Relaxed surfaces of Ni3GeS (Pmc21)

Miller indices refer to the conventional cell with roughly a = 3.7 Å, b = 6.6 Å, c = 5.7 Å. A slab's termination, or an adsorbate's site, needn't be the most stable one. Unless it was free, the lattice is the bulk crystal's, which may come from another functional.

A (010) slab (4 Ge, 12 Ni and 4 S atoms), relaxed in r2SCAN:
20
Lattice="3.6311 0 0 0 5.7241 0 0 0 25.254" pbc="T T F"
S 0 1.339 6.945
Ni 0 3.394 7.504
Ni 1.816 1.849 8.057
Ge 1.816 4.344 8.394
Ni 0 0.115 8.779
Ni 0 2.722 9.975
Ge 1.816 1.229 10.324
Ni 1.816 4.523 10.689
Ni 0 0.374 11.436
S 0 3.962 11.78
S 0 1.1 13.474
Ni 0 3.236 13.818
Ni 1.816 1.66 14.565
Ge 1.816 4.091 14.93
Ni 0 5.584 15.279
Ni 0 2.977 16.475
Ge 1.816 1.482 16.86
Ni 1.816 4.711 17.197
Ni 0 0.531 17.75
S 0 4.202 18.309

A (010) slab with H2O added as an adsorbate (8 Ge, 2 H, 24 Ni, 1 O and 8 S atoms), relaxed in r2SCAN with the first 20 atoms held:
43
Lattice="3.6311 5.7241 0 -3.6311 5.7241 0 0 0 25.254" pbc="T T F"
S 0 1.339 5.695
S 0 7.064 5.695
Ni 0 3.394 6.254
Ni 0 9.118 6.254
Ni -1.816 7.574 6.807
Ni 1.816 7.574 6.807
Ge -1.816 4.344 7.144
Ge 1.816 4.344 7.144
Ni 0 0.115 7.529
Ni 0 5.839 7.529
Ni 0 2.722 8.725
Ni 0 8.446 8.725
Ge -1.816 6.953 9.074
Ge 1.816 6.953 9.074
Ni -1.816 4.523 9.439
Ni 1.816 4.523 9.439
Ni 0 0.374 10.186
Ni 0 6.098 10.186
S 0 3.962 10.53
S 0 9.686 10.53
S -0.002 1.097 12.208
S 0.003 6.823 12.235
Ni -0.001 3.231 12.568
Ni 0.002 8.963 12.567
Ni -1.823 7.386 13.306
Ni 1.823 7.384 13.32
Ge -1.805 4.073 13.69
Ge 1.804 4.076 13.685
Ni 0 11.294 14.002
Ni -0.002 5.629 14.129
Ni -0.003 2.799 15.198
Ni -0.01 8.639 15.176
Ge -1.767 7.036 15.567
Ge 1.758 7.06 15.593
Ni -1.793 4.594 15.963
Ni 1.779 4.609 15.953
Ni -0.004 0.436 16.46
Ni -0.003 6.157 16.685
S -0.012 9.844 17.049
S -0.001 3.99 17.059
H -0.102 7.977 18.416
O -0.121 7.014 18.574
H -0.99 6.833 18.95

A (010) slab with H2O added as an adsorbate (8 Ge, 2 H, 24 Ni, 1 O and 8 S atoms), relaxed in r2SCAN with the first 20 atoms held:
43
Lattice="3.6311 5.7241 0 -3.6311 5.7241 0 0 0 25.254" pbc="T T F"
S 0 1.339 5.695
S 0 7.064 5.695
Ni 0 3.394 6.254
Ni 0 9.118 6.254
Ni -1.816 7.574 6.807
Ni 1.816 7.574 6.807
Ge -1.816 4.344 7.144
Ge 1.816 4.344 7.144
Ni 0 0.115 7.529
Ni 0 5.839 7.529
Ni 0 2.722 8.725
Ni 0 8.446 8.725
Ge -1.816 6.953 9.074
Ge 1.816 6.953 9.074
Ni -1.816 4.523 9.439
Ni 1.816 4.523 9.439
Ni 0 0.374 10.186
Ni 0 6.098 10.186
S 0 3.962 10.53
S 0 9.686 10.53
S -0.007 1.1 12.22
S 0.007 6.825 12.22
Ni -0.001 3.235 12.567
Ni 0.001 8.959 12.567
Ni -1.816 7.389 13.299
Ni 1.816 7.388 13.328
Ge -1.816 4.085 13.678
Ge 1.816 4.087 13.679
Ni -0.002 5.592 14.038
Ni 0.002 11.316 14.038
Ni 0.003 2.918 15.208
Ni -0.003 8.642 15.208
Ge -1.816 7.131 15.58
Ge 1.816 7.148 15.619
Ni -1.816 4.656 15.945
Ni 1.816 4.67 15.946
Ni 0.005 0.483 16.521
Ni -0.005 6.207 16.521
S -0.002 4.139 17.052
S 0.002 9.863 17.052
H 1.06 2.424 18.843
H -1.06 8.148 18.843
O -1.816 7.553 18.916

A (010) slab with NH3 added as an adsorbate (8 Ge, 3 H, 1 N, 24 Ni and 8 S atoms), relaxed in r2SCAN with the first 20 atoms held:
44
Lattice="3.6311 5.7241 0 -3.6311 5.7241 0 0 0 25.254" pbc="T T F"
S 0 1.339 5.695
S 0 7.064 5.695
Ni 0 3.394 6.254
Ni 0 9.118 6.254
Ni -1.816 7.574 6.807
Ni 1.816 7.574 6.807
Ge -1.816 4.344 7.144
Ge 1.816 4.344 7.144
Ni 0 0.115 7.529
Ni 0 5.839 7.529
Ni 0 2.722 8.725
Ni 0 8.446 8.725
Ge -1.816 6.953 9.074
Ge 1.816 6.953 9.074
Ni -1.816 4.523 9.439
Ni 1.816 4.523 9.439
Ni 0 0.374 10.186
Ni 0 6.098 10.186
S 0 3.962 10.53
S 0 9.686 10.53
S -0.001 1.096 12.24
S 0 6.82 12.207
Ni -0.001 3.237 12.566
Ni 0 8.953 12.569
Ni -1.807 7.382 13.319
Ni 1.807 7.382 13.32
Ge -1.828 4.071 13.687
Ge 1.828 4.071 13.687
Ni 0 5.562 13.991
Ni -0.001 11.35 14.143
Ni 0 2.928 15.167
Ni -0.003 8.491 15.193
Ge -1.892 7.035 15.585
Ge 1.888 7.037 15.587
Ni -1.854 4.585 15.958
Ni 1.85 4.587 15.957
Ni -0.002 6.158 16.433
Ni -0.002 0.406 16.718
S -0.001 4.135 17.05
S -0.003 9.663 17.064
H 0.025 2.172 18.545
N 0.002 1.154 18.585
H -2.82 6.56 19.105
H 2.801 6.6 19.091
